Relaxed point defects in C2B5N5 (Cc)

Each is one defect in a periodic cell, named by the atoms that it adds and removes. Nearby atoms may have rearranged, and its site needn't be the most stable one. Unless it was free, the lattice is the bulk crystal's, which may come from another functional.

One interstitial B atom (B91C36N90, charge -1), loosely relaxed in r2SCAN+rVV10:
217
Lattice="3.712 0 7.915 -8.8695 0 3.9639 1.856 -22.4546 3.9575" pbc="T T T"
C -0.655 -3.043 1.316
C -0.652 -0.606 1.325
C -0.934 -1.828 1.989
B -0.86 -6.83 2.083
B -0.911 -4.333 2.056
N -5.194 -1.853 3.196
C -1.481 -1.851 3.308
N -1.433 -11.824 3.381
N -1.419 -9.321 3.399
N -1.419 -6.813 3.409
N -4.938 -4.413 3.381
N -1.456 -4.302 3.396
B -5.675 -3.204 3.876
C 1.821 -20.631 3.952
B 1.834 -18.124 4.025
B 1.848 -15.625 4.042
B -1.72 -13.077 4.033
B 1.853 -13.13 4.034
B 1.86 -10.631 4.03
B 1.878 -8.13 4.029
B -5.213 -5.635 4.045
C -1.743 -3.065 4.007
B -5.357 -0.604 3.976
C -1.771 -0.623 3.976
B -1.707 -10.572 4.05
B -1.694 -8.066 4.068
B -1.711 -5.559 4.076
C 1.243 -20.603 5.285
N -2.259 -18.078 5.35
N -2.293 -15.577 5.345
N 1.283 -10.636 5.349
N 1.302 -8.137 5.349
N -5.92 -3.145 5.335
C -2.271 -3.04 5.304
N -5.897 -0.639 5.302
C -2.324 -0.602 5.29
N 1.256 -18.151 5.356
N 1.273 -15.642 5.362
N -2.297 -13.076 5.353
N 1.276 -13.137 5.354
N -5.854 -10.637 5.358
N -2.28 -10.574 5.372
N -5.827 -8.14 5.364
N -2.258 -8.075 5.394
N -5.839 -5.642 5.353
N -2.255 -5.585 5.404
N 1.334 -5.637 5.359
N 1.373 -3.134 5.368
N 1.364 -0.63 5.358
C 0.94 -21.825 5.944
B -2.522 -21.83 6
C 0.97 -19.39 5.969
B -2.524 -19.336 6.014
B 0.981 -16.897 6.027
B -2.562 -16.834 6.005
B -6.16 -14.386 6.022
B 0.992 -14.389 6.017
B -2.58 -14.33 6.007
B -6.15 -11.884 6.018
B 0.996 -11.885 6.011
B -2.573 -11.826 6.021
B -6.131 -9.382 6.018
B 1.01 -9.382 6.009
B -2.551 -9.324 6.043
B -6.117 -6.879 6.014
B 1.039 -6.881 6.015
B -6.128 -4.376 6.01
B 1.076 -4.378 6.024
B -2.537 -4.326 6.04
B -6.153 -1.901 5.989
B 1.084 -1.879 6.022
C -2.575 -1.826 5.968
B -2.53 -6.825 6.064
N -3.13 -21.825 7.311
C 0.373 -21.845 7.266
C -6.746 -19.407 7.258
C 0.409 -19.412 7.259
N -3.098 -19.328 7.335
N -6.746 -16.868 7.348
N 0.408 -16.868 7.344
N -3.14 -16.828 7.325
N -6.735 -14.378 7.342
N 0.416 -14.379 7.337
N -3.158 -14.326 7.327
N -6.73 -11.883 7.336
N 0.421 -11.884 7.331
N -3.15 -11.824 7.341
N -6.718 -9.386 7.334
N 0.44 -9.387 7.331
N -6.695 -6.887 7.337
N 0.478 -6.887 7.341
N 0.513 -4.387 7.347
N -6.654 -1.883 7.342
C -3.102 -1.853 7.297
N 0.511 -1.881 7.339
N -3.126 -9.319 7.364
N -3.092 -6.806 7.392
N -6.653 -4.388 7.357
N -3.072 -4.29 7.391
C 0.106 -20.625 7.919
C 3.591 -3.072 7.945
C 3.618 -0.624 7.931
B -3.396 -20.58 7.989
B -3.406 -18.086 7.989
B 0.117 -18.123 7.986
B 3.741 -18.089 7.982
B -3.435 -15.582 7.984
B 0.129 -15.625 8.001
B 3.713 -15.584 7.979
B -3.439 -13.077 7.992
B 0.134 -13.131 7.993
B 3.708 -13.079 7.987
B -3.424 -10.572 8.01
B 0.148 -10.633 7.991
B 3.717 -10.575 8.003
B -3.395 -8.064 8.035
B 0.182 -8.132 7.998
B 3.719 -8.069 8.014
B -6.958 -5.63 8.004
B 0.229 -5.63 8.012
B 3.663 -5.558 8.007
B -6.932 -3.128 8.008
C -3.325 -3.054 7.994
B 0.247 -3.129 8.009
B -6.941 -0.634 7.997
C -3.436 -0.609 7.964
B 0.235 -0.626 7.987
B -3.363 -5.553 8.069
C -0.47 -20.6 9.248
N -3.975 -20.585 9.304
N 3.2 -20.581 9.307
N -3.983 -18.08 9.308
N -0.466 -18.148 9.312
N 3.168 -18.08 9.303
N -4.012 -15.578 9.304
N -0.45 -15.641 9.319
N 3.137 -15.578 9.299
N -4.017 -13.078 9.312
N -0.442 -13.137 9.313
N 3.132 -13.078 9.308
N -4.005 -10.577 9.328
N -0.424 -10.638 9.313
N 3.141 -10.577 9.323
N -3.981 -8.079 9.35
N -0.378 -8.14 9.324
N 3.144 -8.079 9.335
N -0.314 -5.641 9.343
N 3.098 -5.587 9.33
N -0.324 -3.139 9.328
C -4.005 -0.57 9.253
N -0.344 -0.619 9.303
N -3.941 -5.588 9.384
C -3.774 -3.061 9.356
C -0.753 -21.822 9.91
C -0.753 -19.382 9.93
B -0.655 -1.871 9.913
B -4.273 -21.842 9.952
B 2.929 -21.834 9.968
B -4.251 -19.34 9.971
B 2.911 -19.339 9.969
B -0.745 -16.894 9.984
B -4.284 -16.836 9.964
B 2.867 -16.836 9.959
B -0.729 -14.388 9.975
B -4.301 -14.332 9.967
B 2.85 -14.332 9.962
B -0.717 -11.885 9.973
B -4.297 -11.828 9.979
B 2.854 -11.828 9.975
B -0.683 -9.384 9.979
B -4.282 -9.327 9.997
B 2.864 -9.326 9.991
B -0.624 -6.885 9.998
B -4.265 -6.832 10.021
B -0.618 -4.39 10.011
B -4.238 -4.336 10.034
C -4.18 -1.784 10.029
B -2.893 -2.467 10.647
C -1.322 -21.839 11.235
C -1.318 -19.402 11.211
C -4.972 -1.852 11.249
N -4.821 -21.837 11.284
N 2.357 -21.828 11.288
N -4.823 -19.331 11.291
N 2.338 -19.329 11.292
N -1.32 -16.864 11.299
N -4.864 -16.83 11.283
N 2.29 -16.828 11.28
N -1.306 -14.377 11.295
N -4.879 -14.328 11.286
N 2.273 -14.326 11.283
N -1.293 -11.884 11.293
N -4.875 -11.826 11.298
N -1.256 -9.39 11.3
N -4.864 -9.324 11.314
N -1.188 -6.899 11.321
N -4.876 -6.818 11.322
N -4.972 -4.311 11.29
B -5.1 -20.59 11.949
C -1.615 -20.616 11.875
B 2.061 -20.585 11.95
B -1.615 -18.117 11.939
B 2.028 -18.087 11.944
B 1.996 -15.583 11.939
B -1.596 -15.622 11.959
B -1.584 -13.13 11.954
B -1.562 -10.633 11.955
B -1.517 -8.136 11.967
C -2.201 -20.587 13.194
N 1.477 -20.578 13.267
N -2.195 -18.143 13.268
N -2.171 -15.639 13.279
N -2.16 -13.136 13.274
C -2.487 -21.811 13.855
C -2.483 -19.376 13.885
B -2.466 -16.891 13.944
C -3.071 -21.843 15.181

One interstitial B atom (B91C36N90, charge +2, atomic moments summing to 0.6 μB), relaxed in r2SCAN+rVV10:
217
Lattice="3.712 0 7.915 -8.8695 0 3.9639 1.856 -22.4546 3.9575" pbc="T T T"
C -0.64 -3.045 1.284
C -0.642 -0.596 1.287
C -0.939 -1.825 1.927
B -0.917 -4.34 2.017
B -0.874 -6.836 2.054
N -5.453 -1.863 3.157
C -1.515 -1.85 3.246
N -5.091 -4.373 3.331
N -1.512 -4.298 3.336
N -1.414 -11.819 3.389
N -1.423 -9.316 3.387
N -1.453 -6.808 3.372
C -1.801 -3.068 3.922
C -1.782 -0.622 3.912
B 1.892 -18.115 4.047
B -1.696 -13.07 4.048
B -1.7 -10.571 4.049
B -1.716 -8.07 4.041
B 1.865 -8.133 4.04
B -5.322 -5.639 4.023
B -1.765 -5.568 4.023
B 1.855 -5.631 4.026
B -5.483 -3.168 3.97
B 1.84 -3.124 4.015
B -5.451 -0.568 3.984
B 1.865 -0.618 4.026
B 1.888 -15.619 4.068
B 1.879 -13.128 4.06
B 1.872 -10.632 4.051
C -2.379 -3.042 5.208
C -2.356 -0.6 5.224
C 1.286 -20.6 5.277
N -5.893 -5.625 5.34
N -2.335 -5.579 5.341
N 1.285 -5.627 5.347
N -5.974 -3.122 5.296
N 1.289 -3.124 5.343
N -5.943 -0.621 5.31
N 1.304 -18.157 5.374
N -2.228 -18.074 5.378
N -2.258 -15.572 5.37
N 1.313 -15.645 5.387
N -2.272 -13.07 5.368
N 1.303 -13.137 5.379
N -5.851 -10.632 5.376
N -2.274 -10.568 5.37
N 1.296 -10.633 5.37
N -5.858 -8.129 5.365
N -2.287 -8.068 5.365
N 1.292 -8.13 5.36
N 1.309 -0.622 5.351
C 0.968 -21.818 5.921
C -2.663 -1.827 5.853
B -2.542 -21.812 6.012
C 1.019 -19.382 5.965
B -2.499 -19.32 6.041
B -2.526 -16.82 6.034
B -6.124 -14.385 6.048
B 1.025 -14.384 6.045
B -2.55 -14.319 6.029
B -6.133 -11.884 6.04
B 1.015 -11.883 6.035
B -2.557 -11.821 6.029
B -6.139 -9.384 6.031
B 1.01 -9.384 6.025
B -2.56 -9.324 6.029
B -6.157 -6.885 6.016
B 1.007 -6.882 6.013
B -2.581 -6.831 6.018
B -6.201 -4.383 5.992
B 1.007 -4.377 6.002
B -2.632 -4.33 5.951
B -6.236 -1.87 5.978
B 1.011 -1.871 6.001
B 1.025 -16.885 6.053
C 0.393 -21.847 7.23
C -3.205 -1.854 7.188
N -3.166 -21.826 7.318
C -6.671 -19.412 7.28
C 0.457 -19.412 7.264
N -3.125 -14.321 7.349
N -3.133 -11.817 7.349
N -6.716 -9.38 7.349
N 0.434 -9.38 7.345
N -3.135 -9.311 7.35
N -6.725 -6.877 7.337
N 0.434 -6.877 7.336
N -3.139 -6.797 7.349
N -6.739 -4.374 7.322
N 0.444 -4.376 7.331
N -3.17 -4.278 7.318
N -6.75 -1.873 7.313
N 0.448 -1.872 7.329
N -3.072 -19.325 7.364
N -6.694 -16.873 7.374
N 0.456 -16.875 7.37
N -3.102 -16.823 7.354
N -6.701 -14.381 7.367
N 0.451 -14.383 7.365
N -6.71 -11.882 7.359
N 0.44 -11.882 7.355
C -6.987 -20.618 7.918
C 0.147 -20.623 7.897
C -3.415 -3.064 7.886
C 3.621 -3.075 7.914
C -3.425 -0.631 7.88
C 3.626 -0.614 7.894
B -3.39 -20.563 8.012
B -3.372 -18.07 8.019
B 0.173 -18.121 8.002
B -3.399 -15.569 8.011
B 0.173 -15.622 8.031
B 3.746 -15.57 8.004
B -3.414 -13.069 8.008
B 0.162 -13.129 8.021
B 3.733 -13.07 8.002
B -3.418 -10.569 8.009
B 0.154 -10.632 8.011
B 3.729 -10.572 8.003
B -3.419 -8.067 8.011
B 0.15 -8.133 7.999
B 3.722 -8.072 8.001
B -3.416 -5.566 8.021
B 0.154 -5.63 7.987
B 3.691 -5.57 7.994
B 0.179 -3.125 7.981
B 0.197 -0.616 7.987
C -0.423 -20.608 9.233
N -3.96 -20.576 9.329
N 3.205 -20.575 9.329
N -0.404 -18.171 9.342
N -3.947 -18.074 9.339
N 3.198 -18.074 9.331
N -3.976 -15.573 9.33
N 3.17 -15.573 9.323
N -3.992 -13.07 9.327
N -0.414 -13.139 9.341
N 3.158 -13.071 9.322
N -3.997 -10.568 9.327
N -0.421 -10.633 9.331
N 3.154 -10.571 9.323
N -3.997 -8.067 9.327
N -0.427 -8.129 9.32
N 3.142 -8.073 9.318
N -3.961 -5.57 9.347
N -0.438 -5.625 9.306
N 3.101 -5.582 9.3
N -0.422 -3.127 9.304
C -3.775 -3.02 9.318
C -3.875 -0.624 9.289
N -0.401 -0.616 9.311
N -0.4 -15.651 9.351
C -0.736 -21.831 9.87
C -0.676 -19.393 9.931
B -0.741 -4.385 9.946
B -0.769 -1.868 9.864
C -4.458 -1.827 9.882
B -4.284 -21.815 9.975
B 2.907 -21.821 9.978
B -4.228 -19.321 10
B 2.926 -19.324 9.992
B -0.684 -16.891 10.02
B -4.248 -16.82 9.993
B 2.899 -16.821 9.986
B -0.69 -14.387 10.006
B -4.27 -14.32 9.987
B 2.879 -14.32 9.983
B -0.701 -11.885 9.996
B -4.279 -11.821 9.987
B 2.872 -11.823 9.983
B -0.706 -9.384 9.986
B -4.283 -9.325 9.988
B 2.865 -9.327 9.982
B -0.717 -6.885 9.972
B -4.278 -6.834 9.993
B -4.201 -4.339 10.016
B -2.857 -1.86 10.028
C -1.275 -21.862 11.211
C -1.226 -19.424 11.247
C -5.036 -1.852 11.189
N -4.827 -21.827 11.302
N 2.346 -21.823 11.306
N -4.798 -19.325 11.32
N 2.357 -19.324 11.317
N -1.254 -16.879 11.335
N -4.828 -16.823 11.311
N 2.321 -16.823 11.306
N -1.266 -14.384 11.325
N -4.848 -14.321 11.306
N 2.303 -14.321 11.302
N -1.276 -11.882 11.316
N -4.855 -11.819 11.306
N -1.28 -9.38 11.307
N -4.859 -9.315 11.306
N -1.293 -6.877 11.292
N -4.863 -6.808 11.304
N -4.893 -4.295 11.284
C -1.51 -20.627 11.89
B -5.094 -20.572 11.973
B 2.072 -20.571 11.97
B -5.098 -18.072 11.974
B -1.529 -18.123 11.976
B 2.057 -18.072 11.971
B -1.544 -15.623 11.991
B 2.028 -15.569 11.964
B -1.556 -13.13 11.98
B -1.562 -10.633 11.972
B -1.57 -8.135 11.961
C -2.082 -20.609 13.233
N 1.49 -20.575 13.293
N -2.118 -18.162 13.302
N -2.122 -15.647 13.307
N -2.133 -13.137 13.299
C -2.367 -21.814 13.899
C -2.386 -19.384 13.903
B -2.408 -16.886 13.976
C -3.01 -21.847 15.174

One interstitial B atom (B91C36N90, charge -2, atomic moments summing to 0.6 μB), loosely relaxed in r2SCAN+rVV10:
217
Lattice="3.712 0 7.915 -8.8695 0 3.9639 1.856 -22.4546 3.9575" pbc="T T T"
C -0.58 -0.604 1.329
N -0.544 -5.579 1.447
C -0.542 -3.038 1.354
C -0.834 -1.825 2.003
B -0.821 -6.821 2.101
B -0.816 -4.325 2.099
C -1.398 -1.843 3.332
N -1.442 -11.826 3.384
N -1.422 -9.321 3.4
N -1.392 -6.812 3.423
N -1.382 -4.294 3.43
N -4.867 -1.876 3.45
N -4.807 -4.384 3.473
C 1.837 -20.636 3.927
B 1.828 -18.129 3.999
B 1.843 -15.624 4.021
B -1.73 -13.078 4.037
B 1.85 -13.124 4.024
B -1.718 -10.571 4.048
B 1.852 -10.621 4.025
B 1.872 -8.115 4.034
C -1.671 -3.056 4.04
C -1.716 -0.623 3.975
B -1.692 -8.062 4.07
B -5.193 -5.618 4.084
B -1.671 -5.553 4.095
B -5.131 -3.127 4.122
B -5.228 -0.632 4.078
C 1.26 -20.604 5.262
N 1.247 -18.152 5.328
N 1.266 -15.638 5.34
N 1.275 -13.13 5.344
N -5.876 -10.63 5.348
N 1.278 -10.626 5.346
C -2.245 -3.036 5.315
C -2.306 -0.588 5.283
N -2.289 -18.081 5.361
N -2.309 -15.58 5.353
N -2.309 -13.079 5.356
N -2.298 -10.579 5.367
N -5.86 -8.13 5.358
N -2.277 -8.081 5.384
N 1.305 -8.125 5.36
N -5.796 -5.631 5.388
N -2.255 -5.585 5.403
N 1.421 -5.626 5.414
N -5.699 -3.128 5.438
N -5.831 -0.625 5.379
N 1.394 -0.628 5.409
N 1.544 -3.126 5.489
C 0.981 -21.829 5.935
C 0.971 -19.396 5.936
B -2.544 -21.838 6.039
B -2.561 -19.342 6.027
B 0.971 -16.896 6
B -2.586 -16.839 6.014
B -6.163 -14.385 6.007
B 0.988 -14.384 6.001
B -2.594 -14.333 6.013
B -6.16 -11.877 6.007
B 0.994 -11.875 6.004
B -2.589 -11.828 6.02
B -6.156 -9.372 6.011
B 1.006 -9.367 6.011
B -2.576 -9.326 6.034
B -6.118 -6.868 6.031
B 1.063 -6.859 6.035
B -2.56 -6.827 6.049
C -2.58 -1.813 5.955
B -5.994 -4.374 6.105
B 1.163 -4.353 6.081
B -2.569 -4.33 6.052
B -6.028 -1.874 6.096
B 1.145 -1.892 6.078
C -6.745 -19.411 7.236
C 0.404 -19.407 7.23
C -3.194 -1.82 7.244
C 0.409 -21.847 7.253
N -3.139 -19.33 7.346
N -6.752 -16.866 7.325
N 0.396 -16.862 7.315
N -3.166 -16.831 7.333
N -6.737 -14.373 7.327
N 0.413 -14.372 7.321
N -3.171 -14.33 7.333
N -6.736 -11.876 7.327
N 0.418 -11.875 7.325
N -3.167 -11.829 7.339
N -6.735 -9.377 7.33
N 0.428 -9.375 7.331
N -3.158 -9.328 7.35
N -6.697 -6.878 7.348
N 0.458 -6.874 7.348
N -3.183 -4.318 7.34
N -3.122 -21.831 7.356
N -3.157 -6.825 7.355
N -6.462 -4.393 7.446
N 0.5 -4.376 7.373
N -6.521 -1.864 7.426
N 0.492 -1.878 7.373
C 0.117 -20.621 7.889
C -3.497 -0.601 7.878
C 3.686 -0.641 7.914
B -3.422 -20.589 8.01
B 3.723 -20.592 8.001
B -3.44 -18.091 7.998
B 0.104 -18.122 7.953
B 3.71 -18.091 7.993
B -3.454 -15.586 7.991
B 0.121 -15.622 7.978
B 3.699 -15.584 7.989
B -3.453 -13.08 7.995
B 0.132 -13.124 7.982
B 3.701 -13.078 7.993
B -3.447 -10.575 8.004
B 0.138 -10.62 7.986
B 3.711 -10.57 8.004
B -3.445 -8.069 8.015
B 0.154 -8.116 7.995
B 3.729 -8.058 8.018
B -3.459 -5.565 8.024
B 0.191 -5.614 8.018
B 3.717 -5.547 8.029
B 0.24 -3.122 8.046
C 3.697 -3.072 7.964
C -3.464 -3.046 8.002
B -6.906 -0.644 8.039
B 0.188 -0.634 8.023
B -6.863 -5.606 8.052
B -6.349 -3.116 8.283
C -4.758 -3.061 8.917
C -0.469 -20.588 9.214
C -4.077 -0.592 9.201
N -4.008 -20.58 9.323
N 3.16 -20.584 9.327
N -4.015 -18.079 9.318
N -0.477 -18.143 9.28
N 3.14 -18.081 9.316
N -4.03 -15.58 9.312
N -0.456 -15.636 9.298
N 3.124 -15.579 9.31
N -4.029 -13.081 9.315
N -0.446 -13.13 9.302
N 3.125 -13.078 9.314
N -4.023 -10.582 9.325
N -0.441 -10.628 9.305
N 3.137 -10.577 9.327
N -4.021 -8.088 9.333
N -0.427 -8.127 9.315
N 3.159 -8.076 9.346
N -4.028 -5.606 9.335
N -0.377 -5.625 9.344
N -0.381 -0.629 9.348
N -0.283 -3.128 9.388
B -3.275 -3.041 9.568
C -0.759 -21.814 9.877
C -0.759 -19.383 9.889
C -4.329 -1.85 9.865
B -4.282 -21.838 9.989
B 2.909 -21.845 9.998
B -4.29 -19.341 9.983
B 2.875 -19.344 9.984
B -0.752 -16.892 9.959
B -4.308 -16.838 9.973
B 2.848 -16.839 9.971
B -0.733 -14.384 9.96
B -4.313 -14.333 9.973
B 2.84 -14.331 9.97
B -0.728 -11.877 9.962
B -4.309 -11.829 9.98
B 2.847 -11.826 9.978
B -0.721 -9.371 9.967
B -4.303 -9.326 9.991
B 2.867 -9.321 9.994
B -0.686 -6.868 9.989
B -4.301 -6.821 9.993
B -0.597 -4.369 10.04
B -4.226 -4.294 10.003
B -0.604 -1.879 10.037
C -1.347 -21.831 11.186
C -1.323 -19.4 11.185
C -4.911 -1.858 11.225
N -4.864 -21.83 11.304
N 2.315 -21.834 11.315
N -4.867 -19.33 11.302
N 2.303 -19.332 11.306
N -1.324 -16.861 11.277
N -4.885 -16.829 11.294
N 2.27 -16.831 11.291
N -1.308 -14.372 11.281
N -4.888 -14.328 11.294
N 2.263 -14.329 11.29
N -1.305 -11.876 11.282
N -4.883 -11.826 11.302
N -1.298 -9.378 11.287
N -4.871 -9.323 11.317
N -1.248 -6.879 11.314
N -4.861 -6.814 11.331
N -4.909 -4.298 11.328
C -1.622 -20.611 11.839
B -1.616 -18.121 11.916
B -1.597 -15.622 11.939
B 1.981 -15.585 11.948
B -1.59 -13.124 11.942
B -1.587 -10.623 11.943
B 2.02 -20.592 11.968
B 2 -18.092 11.956
B -1.566 -8.12 11.956
C -2.194 -20.592 13.17
N -2.193 -18.147 13.246
N 1.438 -20.583 13.286
N -2.173 -15.638 13.259
N -2.165 -13.132 13.262
C -2.484 -21.832 13.827
C -2.474 -19.389 13.856
B -2.468 -16.894 13.923
C -3.046 -21.854 15.16

One interstitial C atom (B90C37N90, charge +2), loosely relaxed in r2SCAN+rVV10:
217
Lattice="3.712 0 7.915 -8.8695 0 3.9639 1.856 -22.4546 3.9575" pbc="T T T"
C -0.622 -3.061 1.28
C -0.629 -0.615 1.263
C -0.917 -1.858 1.918
B -0.924 -4.351 2.017
B -0.908 -6.846 2.052
C -1.51 -1.875 3.236
N -1.509 -4.308 3.35
N -1.435 -11.824 3.391
N -1.466 -9.325 3.379
N -1.485 -6.82 3.37
N -5.072 -4.368 3.364
N -5.058 -1.864 3.369
C -1.785 -3.09 3.93
C -1.813 -0.663 3.892
B -1.738 -10.576 4.045
B 1.852 -10.627 4.048
B -1.76 -8.081 4.036
B 1.814 -8.127 4.029
B -5.355 -5.622 4.024
B -1.784 -5.587 4.033
B 1.797 -5.623 4.02
B -5.345 -3.116 4.028
B 1.813 -3.116 4.026
B -5.328 -0.615 4.034
B 1.863 -0.616 4.048
B -1.632 -15.568 4.084
B -1.698 -13.071 4.06
B 1.905 -13.126 4.07
C 1.239 -20.632 5.166
C -2.35 -3.059 5.233
C -2.361 -0.615 5.22
N 1.339 -18.179 5.335
N 1.237 -8.125 5.348
N -5.934 -5.62 5.343
N -2.358 -5.591 5.345
N 1.218 -5.62 5.339
N -5.918 -3.116 5.35
N 1.233 -3.115 5.346
N -2.222 -18.07 5.396
N 1.366 -15.661 5.402
N -2.247 -15.572 5.387
N -2.287 -13.075 5.373
N 1.324 -13.14 5.388
N -5.88 -10.628 5.37
N -2.315 -10.578 5.363
N 1.274 -10.63 5.366
N -5.915 -8.124 5.353
N -2.335 -8.082 5.355
N -5.891 -0.614 5.361
N 1.281 -0.611 5.366
C 1.023 -19.425 5.803
C 0.938 -21.863 5.865
C -2.634 -1.853 5.88
B -2.599 -21.818 6.016
B -2.544 -19.32 6.04
B -2.531 -16.818 6.046
B 1.052 -14.385 6.048
B -2.56 -14.32 6.037
B -6.139 -11.877 6.041
B 1.009 -11.879 6.033
B -2.588 -11.826 6.028
B -6.181 -9.377 6.022
B 0.969 -9.377 6.015
B -2.609 -9.334 6.02
B -6.209 -6.875 6.007
B 0.941 -6.875 6.002
B -2.629 -6.845 6.011
B -6.212 -4.369 6.004
B 0.936 -4.369 5.999
B -2.646 -4.349 5.975
B -6.187 -1.865 6.016
B 0.963 -1.865 6.011
B 1.08 -16.898 6.055
B -6.089 -14.379 6.061
C 0.345 -21.896 7.189
C 0.733 -19.568 7.206
C -6.647 -19.433 7.235
C -3.201 -1.864 7.208
N -3.175 -21.817 7.337
N 0.422 -11.875 7.347
N -3.164 -11.824 7.347
N -6.756 -9.377 7.342
N 0.391 -9.374 7.334
N -3.184 -9.323 7.339
N -6.785 -6.872 7.327
N 0.364 -6.871 7.322
N -3.204 -6.818 7.329
N -6.787 -4.368 7.325
N 0.359 -4.368 7.319
N -3.224 -4.306 7.309
N -6.761 -1.864 7.337
N 0.379 -1.863 7.328
N -3.123 -19.319 7.358
N -6.606 -16.879 7.386
N 0.505 -16.865 7.382
N -3.127 -16.821 7.358
N -6.653 -14.383 7.387
N 0.442 -14.373 7.353
N -3.144 -14.324 7.353
N -6.709 -11.881 7.363
C -7 -20.655 7.832
C 0.088 -20.7 7.873
C -3.489 -3.084 7.894
C 3.667 -3.083 7.893
C -3.473 -0.646 7.867
C 3.671 -0.647 7.855
B -3.432 -20.569 8.009
B -6.92 -18.129 7.976
B -3.402 -18.07 8.02
B -6.911 -15.627 8.044
B -3.418 -15.569 8.018
B 0.154 -15.595 8.019
B -3.436 -13.072 8.011
B 0.142 -13.115 8.011
B 3.744 -13.07 8.02
B -3.457 -10.575 8.004
B 0.121 -10.622 8.002
B 3.698 -10.575 8.002
B -3.477 -8.079 7.996
B 0.092 -8.125 7.987
B 3.675 -8.079 7.993
B -3.501 -5.583 7.992
B 0.075 -5.622 7.979
B 3.654 -5.583 7.991
B 0.084 -3.116 7.982
B 0.11 -0.614 7.993
C 1.516 -19.001 8.159
B 0.329 -17.987 8.23
C -0.463 -20.61 9.191
C -4.053 -3.058 9.196
C -4.034 -0.621 9.186
N -3.985 -20.568 9.341
N -0.567 -18.138 9.315
N -3.978 -15.574 9.345
N -0.454 -15.633 9.322
N -4.005 -13.075 9.333
N -0.435 -13.127 9.328
N 3.169 -13.075 9.34
N -4.03 -10.577 9.324
N -0.456 -10.625 9.321
N 3.12 -10.577 9.32
N -4.051 -8.08 9.316
N -0.484 -8.123 9.307
N 3.097 -8.081 9.31
N -4.071 -5.588 9.307
N -0.503 -5.619 9.298
N 3.078 -5.592 9.301
N -0.493 -3.116 9.302
N -0.475 -0.613 9.308
N 3.316 -20.567 9.399
N -3.957 -18.071 9.353
N 3.302 -15.57 9.395
N 3.571 -18.058 9.514
C -0.766 -21.849 9.848
C -4.33 -1.851 9.84
C -0.762 -19.392 9.893
B -4.354 -4.344 9.936
B -4.278 -21.82 9.994
B 2.914 -21.82 10.01
B -4.206 -19.32 10.024
B -0.803 -16.856 9.989
B -4.221 -16.819 10.024
B -0.721 -14.367 9.993
B -4.263 -14.32 10.004
B 2.936 -14.319 10.021
B -0.727 -11.871 9.988
B -4.299 -11.825 9.991
B 2.856 -11.826 9.989
B -0.754 -9.374 9.975
B -4.324 -9.333 9.981
B 2.823 -9.334 9.976
B -0.779 -6.874 9.962
B -4.343 -6.843 9.972
B -0.786 -4.369 9.957
B -0.773 -1.865 9.963
B 3.124 -19.307 10.098
B 3.119 -16.815 10.096
C -1.32 -21.868 11.172
C -1.28 -19.425 11.189
C -4.911 -1.86 11.168
N -4.823 -21.817 11.329
N 2.298 -21.814 11.309
N -1.316 -16.865 11.314
N -1.282 -14.372 11.316
N -4.816 -14.323 11.334
N 2.342 -14.322 11.332
N -1.297 -11.874 11.309
N -4.871 -11.823 11.312
N -1.33 -9.374 11.295
N -4.9 -9.323 11.3
N -1.356 -6.871 11.282
N -4.918 -6.816 11.291
N -4.935 -4.299 11.275
N -4.68 -19.318 11.391
N 2.427 -19.314 11.359
N -4.721 -16.822 11.377
N 2.442 -16.819 11.371
C -1.563 -20.649 11.838
B -1.554 -18.121 11.946
B -1.627 -8.125 11.948
B -4.995 -20.574 12.032
B 2.046 -20.564 11.979
B 2.121 -18.066 12.014
B -5.026 -15.565 12.025
B -1.554 -15.608 11.985
B -1.564 -13.117 11.978
B -1.596 -10.623 11.964
B -4.884 -18.062 12.093
C -2.116 -20.622 13.168
N 1.436 -20.567 13.285
N -2.076 -18.167 13.29
N -2.084 -15.642 13.317
N -2.125 -13.133 13.304
C -2.434 -21.855 13.81
C -2.36 -19.405 13.862
B -2.345 -16.889 13.976
C -3.027 -21.88 15.114
